Relaxed crystal structures

Cd2GeI6 (R-3m), relaxed in r2SCAN+rVV10:
{"group": "R-3m", "cell": {"a": 4.238, "c": 62.205}, "sites": [["Cd", "6c", 0, 0, 0.4445], ["Ge", "3a", 0, 0, 0], ["I", "6c", 0, 0, 0.0834], ["I", "6c", 0, 0, 0.1945], ["I", "6c", 0, 0, 0.3053]]}

BiCu3Se4 (I-42m), relaxed in r2SCAN+rVV10:
{"group": "I-42m", "cell": {"a": 5.707, "c": 11.303}, "sites": [["Bi", "2a", 0, 0, 0], ["Cu", "2b", 0, 0, 0.5], ["Cu", "4d", 0, 0.5, 0.25], ["Se", "8i", 0.2214, 0.2214, 0.3614]]}

MgHg3Se4 (I-42m), relaxed in r2SCAN+rVV10:
{"group": "I-42m", "cell": {"a": 6.089, "c": 12.171}, "sites": [["Mg", "2a", 0, 0, 0], ["Hg", "2b", 0, 0, 0.5], ["Hg", "4d", 0, 0.5, 0.25], ["Se", "8i", 0.2431, 0.2431, 0.1218]]}

CdZn4Se5 (I-4), relaxed in r2SCAN+rVV10:
{"group": "I-4", "cell": {"a": 9.05, "c": 5.737}, "sites": [["Cd", "2a", 0, 0, 0], ["Zn", "8g", 0.1958, 0.4006, -0.0006], ["Se", "2c", 0, 0.5, 0.25], ["Se", "8g", 0.21, 0.8933, 0.2676]]}
